Relaxed structures: Fm-3m Al(111) on Fm-3m Pt(111)

7 cells of Al(111) on 7 of Pt(111), with [3-2-1] along [2-31]; the film is strained by −1.1% and −1.1% in the plane and +1.0% along its normal. The learned potential PET-MAD placed the film on the substrate, for up to three pairs of terminations. DFT then relaxed up to 6 Å on each side of the interface, with the rest of the substrate held and the rest of the film rigid, and the same atoms of each slab alone.

The interface (Al42Pt42), relaxed in r2SCAN+rVV10:
84
Lattice="-1.3914 7.2298 0 -5.5655 -4.8199 0 0 0 38.4" pbc="T T F"
Pt -5.564 -1.602 6.66
Pt -2.781 -1.602 6.66
Pt -4.172 0.808 6.66
Pt -1.389 0.808 6.66
Pt -5.564 3.218 6.66
Pt -2.781 3.218 6.66
Pt -1.39 5.628 6.66
Pt -5.565 -3.213 8.951
Pt -4.173 -0.803 8.951
Pt -1.391 -0.803 8.951
Pt -5.565 1.607 8.951
Pt -2.782 1.607 8.951
Pt -4.173 4.017 8.951
Pt -1.39 4.017 8.951
Pt -4.174 -2.41 11.203
Pt -5.566 0 11.203
Pt -2.783 0 11.203
Pt 0 0 11.203
Pt -4.174 2.41 11.203
Pt -1.391 2.41 11.203
Pt -2.783 4.82 11.203
Pt -4.167 0.796 13.448
Pt -1.386 0.807 13.447
Pt -1.391 5.62 13.44
Pt -5.563 -1.604 13.459
Pt -2.78 -1.612 13.466
Pt -5.566 3.217 13.464
Pt -2.79 3.208 13.456
Pt -5.563 -3.189 15.746
Pt -4.141 -0.822 15.745
Pt -1.37 -0.795 15.716
Pt -5.549 1.592 15.701
Pt -2.771 1.591 15.733
Pt -1.405 4.008 15.717
Pt -4.178 4.005 15.759
Pt -5.567 -0.047 17.998
Pt -6.883 2.426 18.029
Pt -2.737 -0.033 18.135
Pt -4.155 2.344 18.084
Pt -1.46 2.439 18.137
Pt -2.785 4.877 18.063
Pt -4.194 -2.44 18.177
Al -2.901 1.401 20.109
Al -5.191 3.091 20.123
Al -5.798 -2.407 20.191
Al -3.271 -1.388 20.172
Al -0.824 -0.457 20.161
Al -2.416 3.999 20.221
Al -5.472 0.392 20.327
Al -1.311 1.121 22.423
Al -3.504 2.845 22.437
Al -4.283 -2.669 22.472
Al -3.878 0.098 22.471
Al -6.094 1.83 22.484
Al -0.905 3.872 22.495
Al -3.103 5.59 22.466
Al -5.284 -3.93 24.794
Al -4.886 -1.176 24.794
Al -2.302 -0.143 24.794
Al -4.489 1.579 24.794
Al -1.905 2.611 24.794
Al -4.091 4.333 24.794
Al -1.507 5.366 24.794
Al -5.88 -2.438 27.115
Al -3.296 -1.405 27.115
Al -0.712 -0.372 27.115
Al -5.483 0.316 27.115
Al -2.899 1.349 27.115
Al -5.085 3.07 27.115
Al -2.501 4.103 27.115
Al -4.286 -2.672 29.428
Al -3.888 0.082 29.428
Al -1.304 1.115 29.428
Al -6.075 1.803 29.428
Al -3.491 2.836 29.428
Al -0.907 3.869 29.428
Al -3.093 5.59 29.428
Al -5.281 -3.941 31.762
Al -4.883 -1.187 31.762
Al -2.299 -0.154 31.762
Al -4.486 1.567 31.762
Al -1.902 2.6 31.762
Al -4.088 4.321 31.762
Al -1.504 5.354 31.762

The strained slab of Fm-3m Al(111) alone (Al42), relaxed in r2SCAN+rVV10:
42
Lattice="-1.3914 7.2298 0 -5.5655 -4.8199 0 0 0 25.6" pbc="T T F"
Al -5.887 -2.448 6.957
Al -3.303 -1.415 6.957
Al -0.719 -0.383 6.957
Al -5.489 0.306 6.957
Al -2.905 1.339 6.957
Al -5.092 3.06 6.957
Al -2.508 4.093 6.957
Al -4.286 -2.662 9.304
Al -3.889 0.092 9.304
Al -1.305 1.125 9.304
Al -6.075 1.813 9.304
Al -3.491 2.846 9.304
Al -0.907 3.879 9.304
Al -3.094 5.6 9.304
Al -5.283 -3.92 11.64
Al -4.885 -1.166 11.64
Al -2.301 -0.133 11.64
Al -4.487 1.588 11.64
Al -1.904 2.621 11.64
Al -4.09 4.342 11.64
Al -1.506 5.375 11.64
Al -5.879 -2.428 13.96
Al -3.295 -1.396 13.96
Al -0.711 -0.363 13.96
Al -5.481 0.326 13.96
Al -2.897 1.359 13.96
Al -5.084 3.08 13.96
Al -2.5 4.113 13.96
Al -4.284 -2.662 16.274
Al -3.887 0.092 16.274
Al -1.303 1.125 16.274
Al -6.073 1.813 16.274
Al -3.489 2.846 16.274
Al -0.905 3.879 16.274
Al -3.092 5.6 16.274
Al -5.279 -3.932 18.608
Al -4.882 -1.178 18.608
Al -2.298 -0.145 18.608
Al -4.484 1.577 18.608
Al -1.9 2.61 18.608
Al -4.087 4.331 18.608
Al -1.503 5.364 18.608
